Relaxed structures from a DFT study of an O vacancy in a stack of amorphous Al2O3 between W(110) electrodes with 6.2 more O per nm²

They can include metastable forms and reference structures, such as a clean host or a free molecule. Learned potentials proposed many of the starting structures, and made any amorphous part.

A periodic cell (Al66O114W80), relaxed in r2SCAN:
260
Lattice="10.3903 0 0 -0.9665 10.9352 0 0.2203 -0.4904 27.9733" pbc="T T T"
W 0.668 0.302 0.023
W 0.576 2.901 0.005
W 5.56 4.146 0.03
W 2.691 7.651 0.047
W 2.445 10.286 0
W 5.7 1.578 0.052
W 5.215 7.038 0.064
W 3.131 2.217 0.185
W 9.403 4.632 2.133
W 9.188 7.363 2.127
W 6.54 8.02 2.117
W 8.948 10.09 2.14
W 4.612 0.485 2.216
W 9.644 1.887 2.223
W 7.026 2.556 2.236
W 1.658 3.952 2.201
W 6.758 5.268 2.169
W 4.101 5.969 2.224
W 1.434 6.677 2.185
W 1.22 9.399 2.181
W 6.281 10.735 2.162
W 1.946 1.187 2.252
W 4.317 3.248 2.272
W 3.866 8.714 2.259
W 0.728 0.157 4.448
W 8.471 0.847 4.434
W 8.207 3.6 4.448
W 0.222 5.644 4.419
W 7.976 6.321 4.392
W 5.327 6.989 4.449
W -0.012 8.386 4.419
W 7.73 9.053 4.393
W 5.077 9.729 4.434
W 5.8 1.532 4.466
W 3.146 2.202 4.471
W 0.476 2.907 4.453
W 5.571 4.273 4.467
W 2.895 4.95 4.465
W 2.647 7.686 4.451
W 2.408 10.42 4.483
W 9.188 7.35 6.623
W 6.512 8.018 6.624
W 6.284 10.78 6.636
W 4.602 0.507 6.739
W 9.665 1.895 6.697
W 7.038 2.564 6.688
W 4.346 3.234 6.707
W 1.667 3.925 6.667
W 9.426 4.63 6.691
W 6.775 5.286 6.744
W 4.098 5.98 6.703
W 1.446 6.654 6.664
W 3.844 8.712 6.704
W 1.222 9.411 6.724
W 8.941 10.112 6.673
W 1.94 1.181 6.761
W 7.783 9.108 8.75
W 2.823 4.896 8.845
W -0.081 8.332 8.767
W 5.252 9.748 8.786
W 8.44 0.988 8.899
W 5.735 1.561 8.919
W 3.137 2.226 8.852
W 5.601 4.167 8.889
W 0.133 5.727 8.902
W 7.971 6.455 8.889
W 5.324 7.125 8.896
W 2.56 7.69 8.933
W 0.724 0.222 9.046
W 0.476 2.872 9.009
W 8.221 3.698 9.005
W 2.381 10.314 9.122
O 4.431 5.257 10.138
O 1.794 6.061 10.159
O 9.267 9.485 10.206
O 6.776 0.454 10.251
O 2.128 3.471 10.283
O 4.194 1.173 10.442
O 10.008 1.378 10.443
O 10.077 4.219 10.36
O 6.741 6.643 10.428
O 1.993 -0.173 10.588
O 7.039 3.856 10.569
O 2.679 8.898 10.843
Al 4.388 8.379 10.997
Al 1.085 4.348 11.65
Al 6.918 -0.024 11.922
Al 4.278 5.33 11.873
Al 1.24 9.581 11.932
Al 8.787 9.614 11.927
O 8.619 -0.036 12.194
Al 4.062 1.086 12.237
Al 6.86 6.88 12.219
O 4.925 6.961 12.182
O 8.267 8.001 12.202
O 5.311 9.309 12.211
Al 9.776 1.528 12.319
Al 7.234 3.952 12.417
O 0.795 2.743 12.515
O 5.377 4.191 12.529
O 0.736 7.94 12.461
O 2.704 5.255 12.595
O 7.988 5.563 12.631
O 8.325 2.535 12.713
O 0.33 5.546 12.729
Al 9.466 6.754 12.787
O 5.747 0.868 12.922
O -0.279 10.308 12.857
O 2.42 10.513 12.949
O 3.492 2.512 13.152
Al 1.779 6.69 13.187
Al 5.002 8.234 13.668
O 3.226 8.036 13.821
Al 1.846 2.515 13.888
Al 4.926 3.393 14.097
O 6.452 7.265 14.077
O 9.862 1.155 14.193
O 6.783 3.649 14.293
Al 8.379 2.111 14.502
O 9.31 7.331 14.513
Al 2.493 9.518 14.466
Al 0.696 -0.13 14.735
Al 5.746 0.356 14.677
O 5.372 9.582 14.824
O 2.034 1.081 14.888
O 1.556 6.511 15.03
O 0.882 9.235 15.03
O 4.853 1.915 15.214
O 1.463 3.659 15.219
O 4.109 4.505 15.308
Al 7.728 7.329 15.288
O 7.17 1.153 15.438
O 8.957 3.455 15.524
Al 2.425 5.084 15.572
Al 0.291 7.671 15.584
O 3.296 10.574 15.628
Al 7.506 4.406 15.725
Al 3.34 1.109 16.095
Al 0.067 3.533 16.413
O 7.93 5.957 16.351
O 7.374 8.666 16.404
O -0.773 10.519 16.442
Al 5.68 9.139 16.537
Al 6.133 2.025 16.717
O 6.274 3.765 16.752
Al 4.62 4.271 17.126
O 4.49 8.014 17.102
O 0.224 5.094 17.234
O -0.578 7.769 17.152
O 2.863 5.207 17.308
Al 8.776 9.259 17.353
O 0.1 2.259 17.488
O 4.37 2.299 17.493
O 2.406 0.72 17.581
Al 9.136 6.1 17.949
O 5.377 10.213 17.928
Al 0.507 0.679 17.962
O 7.148 1.698 18.085
Al 3.809 6.756 18.134
O 5.217 5.618 18.172
O 2.429 8.261 18.387
O 8.264 10.511 18.472
O 8.226 4.544 18.631
Al 1.493 5.238 18.624
Al 3.892 9.346 18.602
Al 3.545 1.314 18.77
Al 7.652 0.216 18.954
O 7.885 6.94 19.08
Al 7.739 2.945 19.232
Al 6.663 5.372 19.228
O 0.247 6.405 19.293
Al 1.012 8.055 19.446
O 4.195 -0.128 19.601
O 2.932 6.045 19.562
O -0.017 9.39 19.637
O 6.103 3.591 19.712
O 0.97 1.088 19.778
O 0.97 4.056 19.828
O 4.575 8.239 19.876
O 3.365 2.539 19.994
O 8.454 1.602 20.1
Al 1.621 2.571 20.446
O 6.195 10.474 20.626
Al 3.357 7.207 20.797
Al 0.903 -0.328 20.868
Al -0.129 5.2 20.866
O 6.516 5.988 20.938
Al 7.907 7.125 20.868
Al 4.903 3.153 20.985
O 1.786 7.968 21.095
O 9.034 4.066 21.338
Al 5.508 8.947 21.306
Al 4.038 0.05 21.435
Al 8.347 0.597 21.517
O 9.501 6.784 21.536
O 3.974 4.527 21.778
O 9.824 -0.342 21.884
O 2.301 0.174 21.943
O 4.909 1.551 21.884
O 7.195 8.417 21.888
O 1.19 5.527 22.055
O 3.99 9.62 22.106
O 1.717 2.756 22.209
O 4.439 7.162 22.192
O 6.218 3.725 22.274
Al 5.438 5.524 22.313
Al 0.735 7.287 22.405
Al 7.954 3.503 22.512
Al 2.396 4.366 22.565
O 7.694 1.713 22.729
Al 8.484 9.064 23.143
Al 5.977 1.901 23.306
O -0.098 8.633 23.257
Al 1.606 1.364 23.459
Al 3.622 8.431 23.485
O 2.216 7.232 23.711
O 5.97 5.83 23.962
O 0.044 2.179 24.219
O 8.12 4.004 24.221
O 7.625 10.346 24.196
O 5.809 0.379 24.311
O 2.651 4.513 24.305
O 5.223 8.58 24.331
O 3.164 1.67 24.367
O 8.147 7.592 24.351
O 2.559 9.673 24.412
O 0.977 -0.042 24.469
O 5.404 3.051 24.574
O 0.002 5.378 24.635
Al 0.813 9.289 24.778
Al 4.151 0.298 24.933
Al 9.759 3.688 24.885
Al 1.684 6.008 24.912
Al 6.435 7.344 24.927
Al 6.039 10.089 25.028
Al 9.767 0.588 25.066
Al 6.468 4.478 25.075
Al 3.66 3.274 25.185
Al 9.347 6.738 25.405
O 0.493 7.645 25.62
O 8.689 1.592 26.177
O 6.45 6.165 26.287
O 6.648 8.657 26.289
O 4.562 4.309 26.429
O 7.317 4.035 26.64
O 2.128 5.752 26.631
O 8.836 10.275 26.586
O 6.833 -0.138 26.719
O 4.263 0.53 26.693
O 2.484 2.905 26.667
O 10.153 3.65 26.658
O 1.055 9.745 26.663
W 8.085 5.894 27.765
W 0.249 7.899 27.815
W 8.091 8.518 27.82
W 8.651 0.427 27.904
W 8.454 2.929 27.865
W 0.331 5.274 27.944
W 5.308 9.165 27.929
W 3.162 4.481 27.952

A periodic cell (Al66O114W80), relaxed in r2SCAN:
260
Lattice="10.3903 0 0 -0.9665 10.9352 0 0.2203 -0.4904 27.9733" pbc="T T T"
W 0.661 0.165 0.022
W 5.761 1.41 0.037
W 0.587 2.725 0.013
W 5.22 6.943 0.002
W 5.05 9.588 0.005
W 2.444 10.223 0.01
W 3.063 2.165 0.114
W 2.711 7.588 0.068
W 2.817 4.91 0.202
W 6.494 7.949 2.15
W 4.562 0.434 2.222
W 9.609 1.814 2.201
W 6.971 2.476 2.229
W 4.313 3.167 2.237
W 1.618 3.869 2.241
W 9.38 4.54 2.154
W 6.735 5.214 2.161
W 4.072 5.892 2.233
W 1.383 6.63 2.204
W 9.172 7.273 2.151
W 1.187 9.332 2.18
W 8.919 9.998 2.171
W 6.247 10.666 2.179
W 1.901 1.109 2.274
W 3.843 8.646 2.273
W 0.692 0.11 4.444
W 8.429 0.792 4.436
W 0.194 5.583 4.44
W 7.939 6.26 4.41
W -0.045 8.325 4.442
W 7.705 8.992 4.415
W 5.038 9.678 4.45
W 5.758 1.478 4.467
W 3.107 2.153 4.479
W 0.429 2.845 4.479
W 8.167 3.541 4.458
W 5.53 4.216 4.458
W 2.863 4.894 4.463
W 5.296 6.936 4.473
W 2.616 7.633 4.464
W 2.377 10.361 4.494
W 9.157 7.3 6.636
W 6.477 7.964 6.636
W 6.255 10.734 6.643
W 4.569 0.458 6.746
W 9.637 1.842 6.693
W 7 2.519 6.686
W 4.31 3.185 6.704
W 1.632 3.876 6.686
W 9.388 4.581 6.706
W 4.067 5.931 6.715
W 1.416 6.598 6.673
W 3.811 8.664 6.724
W 1.187 9.364 6.727
W 8.906 10.061 6.684
W 1.908 1.127 6.766
W 6.743 5.236 6.762
W -0.102 8.285 8.78
W 7.76 9.058 8.755
W 5.219 9.697 8.791
W 8.405 0.955 8.905
W 5.704 1.517 8.922
W 3.113 2.184 8.851
W 5.566 4.119 8.904
W 2.803 4.853 8.861
W 0.102 5.69 8.908
W 7.934 6.421 8.901
W 5.279 7.074 8.916
W 0.694 0.18 9.042
W 0.443 2.833 8.999
W 8.192 3.62 8.996
W 2.521 7.651 8.954
W 2.359 10.27 9.13
O 4.407 5.224 10.158
O 1.743 5.967 10.206
O 9.243 9.454 10.21
O 6.752 0.417 10.252
O 2.101 3.42 10.273
O 10.032 4.178 10.35
O 4.172 1.142 10.446
O 9.997 1.344 10.446
O 6.715 6.624 10.444
O 7.015 3.87 10.561
O 1 10.734 10.583
O 2.656 8.868 10.861
Al 4.37 8.367 11.005
Al 1.065 4.366 11.609
Al 6.904 -0.032 11.927
Al 4.272 5.332 11.89
Al 1.223 9.575 11.935
Al 8.768 9.616 11.927
O 8.602 -0.035 12.205
Al 4.055 1.087 12.238
Al 6.847 6.879 12.228
O 4.917 6.96 12.202
O 8.249 8.004 12.212
O 5.293 9.306 12.217
Al 9.772 1.533 12.312
Al 7.234 3.959 12.4
O 0.787 2.759 12.505
O 5.385 4.204 12.539
O 0.72 7.938 12.473
O 2.709 5.255 12.633
O 7.982 5.567 12.642
O 8.324 2.545 12.696
O 0.32 5.545 12.719
Al 9.459 6.76 12.782
O 5.74 0.874 12.926
O -0.294 10.31 12.857
O 2.405 10.517 12.943
O 3.501 2.523 13.152
Al 1.764 6.684 13.183
Al 4.998 8.242 13.677
O 3.227 8.047 13.836
Al 1.848 2.548 13.87
Al 4.934 3.403 14.096
O 6.446 7.273 14.094
O 9.853 1.172 14.187
O 6.798 3.642 14.291
Al 8.375 2.142 14.489
O 9.312 7.343 14.508
Al 2.49 9.53 14.457
Al 0.693 -0.106 14.719
Al 5.753 0.372 14.679
O 5.385 9.602 14.822
O 2.03 1.107 14.869
O 1.553 6.524 15.026
O 0.881 9.257 15.026
O 4.855 1.933 15.225
O 1.483 3.685 15.218
O 4.132 4.526 15.312
Al 7.735 7.357 15.286
O 7.174 1.175 15.441
O 8.976 3.486 15.511
Al 2.449 5.11 15.556
Al 0.295 7.691 15.568
O 3.298 10.59 15.613
Al 7.526 4.44 15.703
Al 3.339 1.123 16.065
Al 0.084 3.572 16.404
O 7.945 5.987 16.35
O 7.401 8.704 16.397
O -0.749 10.56 16.439
Al 5.709 9.181 16.529
Al 6.143 2.066 16.707
O 6.304 3.807 16.745
Al 4.65 4.302 17.127
O -0.559 7.804 17.143
O 4.529 8.063 17.122
O 0.239 5.131 17.236
O 2.879 5.268 17.298
Al 8.802 9.297 17.343
O 0.12 2.303 17.487
O 4.403 2.367 17.508
O 2.438 0.764 17.568
Al 0.537 0.723 17.947
Al 9.157 6.147 17.939
O 5.406 10.27 17.911
O 7.169 1.759 18.074
Al 3.823 6.789 18.109
O 5.239 5.661 18.166
O 2.466 8.315 18.381
O 8.297 10.551 18.466
O 8.256 4.612 18.643
Al 1.514 5.29 18.616
Al 3.929 9.394 18.596
Al 3.567 1.371 18.762
Al 7.692 0.281 18.914
O 7.911 7.003 19.071
Al 7.765 3.009 19.208
Al 6.689 5.442 19.227
O 0.284 6.465 19.292
Al 1.058 8.109 19.444
O 4.226 -0.069 19.605
O 2.971 6.104 19.562
O 0.02 9.437 19.639
O 6.138 3.66 19.707
O 1.027 1.139 19.763
O 0.998 4.118 19.83
O 4.618 8.318 19.899
O 3.386 2.614 19.974
O 8.534 1.689 20.055
Al 1.646 2.631 20.441
O 7.193 -0.346 20.585
Al 3.41 7.265 20.798
Al 0.969 -0.27 20.855
Al 4.922 3.227 20.946
Al -0.093 5.269 20.87
O 6.537 6.072 20.938
Al 7.94 7.202 20.856
O 1.847 8.045 21.087
Al 5.568 9.073 21.265
Al 4.086 0.118 21.443
O 9.097 4.132 21.377
Al 8.397 0.694 21.465
O 9.531 6.849 21.537
O 4.025 4.579 21.782
O 7.237 8.536 21.825
O 9.875 -0.243 21.861
O 2.344 0.236 21.947
O 4.915 1.653 21.87
O 1.245 5.614 22.038
O 4.074 9.704 22.134
O 1.747 2.82 22.207
O 4.431 7.198 22.239
O 6.298 3.8 22.279
Al 5.481 5.591 22.324
Al 0.797 7.364 22.389
Al 2.425 4.434 22.54
Al 8.055 3.521 22.553
O 7.69 1.749 22.675
Al 8.548 9.235 23.078
O -0.029 8.724 23.198
Al 5.997 2.083 23.256
Al 1.582 1.413 23.459
Al 3.697 8.471 23.506
O 2.222 7.305 23.766
O 6.033 5.947 23.962
O 0.017 2.15 24.172
O 7.639 10.496 24.165
O 5.758 0.57 24.269
O 8.176 3.866 24.289
O 2.722 4.592 24.278
O 8.199 7.89 24.265
O 3.141 1.751 24.38
O 5.355 8.694 24.357
O 2.61 9.719 24.41
O 1.036 -0.036 24.5
O 5.457 3.239 24.557
O 0.002 5.362 24.621
Al 0.857 9.269 24.764
Al 5.994 10.322 24.811
Al 4.12 0.366 24.934
Al 1.671 6.028 24.94
Al 6.594 7.38 24.902
Al 3.75 3.335 25.007
Al 6.677 4.617 25.04
Al 9.841 0.604 25.108
Al 9.86 3.635 25.107
Al 9.274 6.73 25.158
O 0.402 7.601 25.581
O 7.742 6.036 25.769
O 8.929 1.663 26.31
O 0.857 3.422 26.393
O 5.633 5.016 26.481
O 6.92 -0.341 26.589
O 2.222 5.766 26.624
O 6.359 7.945 26.643
O 8.788 10.172 26.567
O 4.268 0.493 26.689
O 9.12 4.31 26.724
O 1.06 9.606 26.664
O 3.854 3.18 26.753
W 0.213 7.777 27.756
W 8.61 0.29 27.91
W 8.268 2.912 27.911
W 5.792 3.611 27.948
W 0.393 4.989 27.882
W 8.253 5.756 27.913
W 8.104 8.425 27.93

A periodic cell (Al66O114W80), relaxed in r2SCAN:
260
Lattice="10.3903 0 0 -0.9665 10.9352 0 0.2203 -0.4904 27.9733" pbc="T T T"
W 0.65 0.252 0.033
W 5.734 1.429 0.026
W 3.026 2.183 0.041
W 0.433 2.855 0.025
W 0.158 5.772 0.043
W 5.027 9.578 -0.002
W 2.824 4.852 0.052
W 2.68 7.583 0.083
W 6.513 7.971 2.137
W 4.572 0.46 2.2
W 9.591 1.851 2.228
W 6.977 2.514 2.202
W 4.304 3.192 2.194
W 1.623 3.904 2.191
W 9.377 4.584 2.18
W 6.747 5.248 2.188
W 4.074 5.907 2.229
W 1.41 6.654 2.224
W 9.182 7.331 2.195
W 1.201 9.372 2.187
W 8.926 10.045 2.157
W 6.245 10.69 2.161
W 1.904 1.153 2.254
W 3.845 8.664 2.266
W 0.705 0.132 4.446
W 8.438 0.816 4.426
W 0.205 5.605 4.442
W 7.944 6.286 4.416
W -0.037 8.353 4.439
W 7.706 9.021 4.412
W 5.046 9.699 4.436
W 5.768 1.5 4.452
W 3.112 2.177 4.455
W 0.444 2.87 4.473
W 8.175 3.564 4.458
W 5.54 4.229 4.455
W 2.871 4.911 4.458
W 5.297 6.951 4.458
W 2.624 7.657 4.472
W 2.383 10.385 4.49
W 9.166 7.322 6.635
W 6.486 7.989 6.632
W 6.259 10.753 6.637
W 4.579 0.481 6.737
W 9.643 1.862 6.693
W 7.011 2.535 6.684
W 4.32 3.204 6.698
W 1.641 3.894 6.678
W 9.395 4.601 6.702
W 4.077 5.948 6.708
W 1.423 6.619 6.673
W 3.82 8.681 6.715
W 1.199 9.389 6.73
W 8.916 10.085 6.681
W 1.918 1.152 6.762
W 6.747 5.255 6.751
W 3.12 2.203 8.848
W -0.099 8.303 8.78
W 7.763 9.079 8.752
W 5.231 9.724 8.787
W 8.42 0.964 8.902
W 5.71 1.537 8.918
W 5.574 4.143 8.89
W 2.806 4.868 8.855
W 0.112 5.705 8.91
W 7.946 6.434 8.896
W 5.292 7.091 8.907
W 2.531 7.668 8.947
W 0.701 0.197 9.044
W 0.453 2.851 9.003
W 8.197 3.649 8.999
W 2.364 10.285 9.124
O 4.414 5.243 10.147
O 6.76 0.437 10.249
O 1.759 5.999 10.194
O 9.249 9.468 10.212
O 2.11 3.439 10.278
O 4.18 1.162 10.443
O 9.996 1.361 10.446
O 10.048 4.196 10.357
O 6.724 6.63 10.438
O 7.023 3.86 10.565
O 1.01 10.748 10.585
O 2.664 8.878 10.856
Al 4.377 8.373 10.998
Al 1.074 4.364 11.622
Al 6.909 -0.028 11.92
Al 4.274 5.333 11.88
Al 1.229 9.578 11.932
Al 8.773 9.617 11.929
O 8.607 -0.032 12.204
Al 4.057 1.088 12.234
Al 6.852 6.879 12.223
O 4.92 6.962 12.194
O 8.254 8.005 12.213
O 5.299 9.308 12.213
Al 9.774 1.536 12.313
Al 7.234 3.958 12.404
O 0.791 2.756 12.509
O 5.382 4.203 12.534
O 0.725 7.94 12.472
O 2.71 5.256 12.623
O 7.985 5.566 12.638
O 8.325 2.545 12.704
O 0.326 5.547 12.725
Al 9.464 6.76 12.783
O 5.742 0.872 12.92
O -0.288 10.309 12.858
O 2.41 10.518 12.945
O 3.497 2.52 13.152
Al 1.772 6.688 13.184
Al 4.999 8.237 13.67
O 3.226 8.043 13.83
Al 1.847 2.536 13.876
Al 4.931 3.4 14.091
O 6.446 7.267 14.089
O 9.862 1.17 14.188
O 6.791 3.647 14.292
Al 8.379 2.13 14.491
O 9.312 7.337 14.511
Al 2.492 9.527 14.459
Al 0.698 -0.114 14.721
Al 5.751 0.364 14.671
O 5.379 9.592 14.82
O 2.034 1.099 14.879
O 1.557 6.519 15.029
O 0.884 9.25 15.03
O 4.859 1.926 15.215
O 1.478 3.675 15.22
O 4.127 4.517 15.311
Al 7.732 7.342 15.286
O 7.175 1.163 15.431
O 8.968 3.472 15.518
Al 2.444 5.1 15.559
Al 0.295 7.684 15.572
O 3.3 10.586 15.618
Al 7.518 4.426 15.709
Al 3.343 1.12 16.078
Al 0.079 3.556 16.406
O 7.94 5.973 16.353
O 7.39 8.686 16.398
O -0.761 10.546 16.434
Al 5.696 9.158 16.527
Al 6.136 2.046 16.696
O 6.297 3.786 16.752
Al 4.642 4.291 17.123
O -0.564 7.79 17.145
O 4.515 8.036 17.11
O 0.234 5.114 17.237
O 2.876 5.244 17.3
Al 8.793 9.281 17.339
O 0.108 2.287 17.49
O 4.386 2.332 17.494
O 2.422 0.743 17.573
Al 0.525 0.706 17.949
Al 9.155 6.128 17.942
O 5.4 10.233 17.92
O 7.154 1.719 18.065
Al 3.82 6.773 18.118
O 5.236 5.644 18.168
O 2.46 8.289 18.388
O 8.294 10.532 18.47
O 8.249 4.581 18.646
Al 1.511 5.266 18.617
Al 3.921 9.369 18.606
Al 3.555 1.347 18.764
Al 7.677 0.243 18.923
O 7.91 6.976 19.078
Al 7.742 2.974 19.192
Al 6.686 5.418 19.227
O 0.281 6.44 19.295
Al 1.056 8.081 19.457
O 4.217 -0.091 19.606
O 2.967 6.069 19.563
O 6.12 3.633 19.699
O 0.016 9.405 19.66
O 1.009 1.117 19.771
O 0.989 4.092 19.827
O 4.607 8.275 19.896
O 3.373 2.598 19.97
O 8.487 1.653 20.066
Al 1.634 2.609 20.446
O 6.226 10.517 20.593
Al 3.411 7.216 20.808
Al 0.949 -0.294 20.863
Al 4.9 3.214 20.944
Al -0.09 5.233 20.873
O 6.545 6.035 20.943
Al 7.946 7.168 20.864
O 1.849 7.997 21.098
Al 5.554 9.002 21.291
Al 4.077 0.095 21.441
O 9.107 4.09 21.385
Al 8.369 0.644 21.476
O 9.534 6.809 21.541
O 4.011 4.58 21.794
O 9.86 -0.273 21.872
O 2.333 0.208 21.95
O 4.896 1.634 21.864
O 7.242 8.479 21.869
O 1.238 5.565 22.057
O 4.056 9.678 22.131
O 1.738 2.79 22.214
O 4.481 7.202 22.23
O 6.267 3.778 22.261
Al 5.496 5.562 22.341
Al 0.791 7.321 22.397
Al 8.004 3.483 22.498
Al 2.429 4.397 22.58
O 7.658 1.719 22.672
Al 8.544 9.178 23.11
O -0.038 8.684 23.208
Al 5.953 2.074 23.267
Al 1.594 1.378 23.455
Al 3.685 8.453 23.5
O 2.26 7.247 23.736
O 6.098 5.927 23.972
O 0.07 2.172 24.245
O 8.134 3.836 24.237
O 7.633 10.446 24.158
O 5.756 0.547 24.261
O 2.687 4.533 24.327
O 3.153 1.688 24.355
O 8.21 7.837 24.364
O 5.343 8.694 24.356
O 2.592 9.68 24.402
O 0.993 -0.05 24.478
O 5.386 3.24 24.537
O 0.005 5.355 24.63
Al 0.837 9.277 24.765
Al 5.997 10.327 24.829
Al 4.126 0.319 24.911
Al 9.777 3.67 24.92
Al 1.675 6.026 24.938
Al 6.556 7.393 24.88
Al 9.797 0.59 25.114
Al 3.66 3.247 25.137
Al 6.643 4.555 25.085
Al 9.313 6.729 25.312
O 0.482 7.606 25.573
O 7.899 5.793 25.855
O 8.654 1.548 26.176
O 5.58 5.137 26.441
O 6.877 -0.383 26.61
O 2.139 5.694 26.634
O 6.37 7.892 26.63
O 8.784 10.196 26.578
O 4.262 0.481 26.657
O 2.076 2.805 26.654
O 10.005 3.683 26.71
O 1.037 9.668 26.652
O 4.269 3.153 26.82
W 8.305 2.913 27.849
W 0.23 7.874 27.751
W 8.619 0.355 27.884
W 8.247 5.779 27.896
W 8.11 8.42 27.938
W 5.883 3.701 27.95
W 5.409 6.445 27.965
W 2.645 9.75 27.97
